Relaxed crystal structures

Rb2Hg3Te4 (P42/mcm), relaxed in r2SCAN+rVV10:
{"group": "P4_2/mcm", "cell": {"a": 6.511, "c": 15.123}, "sites": [["Rb", "4j", 0.2404, 0.2404, 0.5], ["Hg", "2b", 0, 0, 0.25], ["Hg", "4e", 0, 0.5, 0.25], ["Te", "8o", 0.2539, 0.2539, 0.1351]]}

RbAuTe (P213), relaxed in r2SCAN+rVV10:
{"group": "P2_13", "cell": {"a": 7.401}, "sites": [["Rb", "4a", 0.1199, 0.1199, 0.1199], ["Au", "4a", 0.3948, 0.3948, 0.3948], ["Te", "4a", 0.8173, 0.8173, 0.8173]]}

RbAuTe (Pnma), relaxed in r2SCAN+rVV10:
{"group": "Pnma", "cell": {"a": 8.305, "b": 7.003, "c": 7.367}, "sites": [["Rb", "4c", 0.1307, 0.25, 0.4001], ["Au", "4a", 0, 0, 0], ["Te", "4c", 0.2109, 0.25, 0.8916]]}

Rb2Pt3Te4 (Fddd), relaxed in r2SCAN+rVV10:
{"group": "Fddd", "origin": 1, "cell": {"a": 6.976, "b": 11.837, "c": 27.054}, "sites": [["Rb", "16g", 0, 0, 0.0663], ["Pt", "8b", 0, 0, 0.5], ["Pt", "16g", 0, 0, 0.2515], ["Te", "32h", 0.0072, 0.3316, 0.0632]]}

Rb2Pt3Te4 (P63/mmc), relaxed in r2SCAN+rVV10:
{"group": "P6_3/mmc", "cell": {"a": 6.875, "c": 14.738}, "sites": [["Rb", "4f", "1/3", "2/3", 0.1244], ["Pt", "6h", 0.8327, 0.6654, 0.25], ["Te", "4e", 0, 0, 0.1353], ["Te", "4f", "1/3", "2/3", 0.6316]]}

RbTlTe (P4/nmm), relaxed in r2SCAN+rVV10:
{"group": "P4/nmm", "origin": 2, "cell": {"a": 5.246, "c": 8.839}, "sites": [["Tl", "2a", 0.75, 0.25, 0], ["Te", "2c", 0.25, 0.25, 0.2465], ["Rb", "2c", 0.25, 0.25, 0.6601]]}
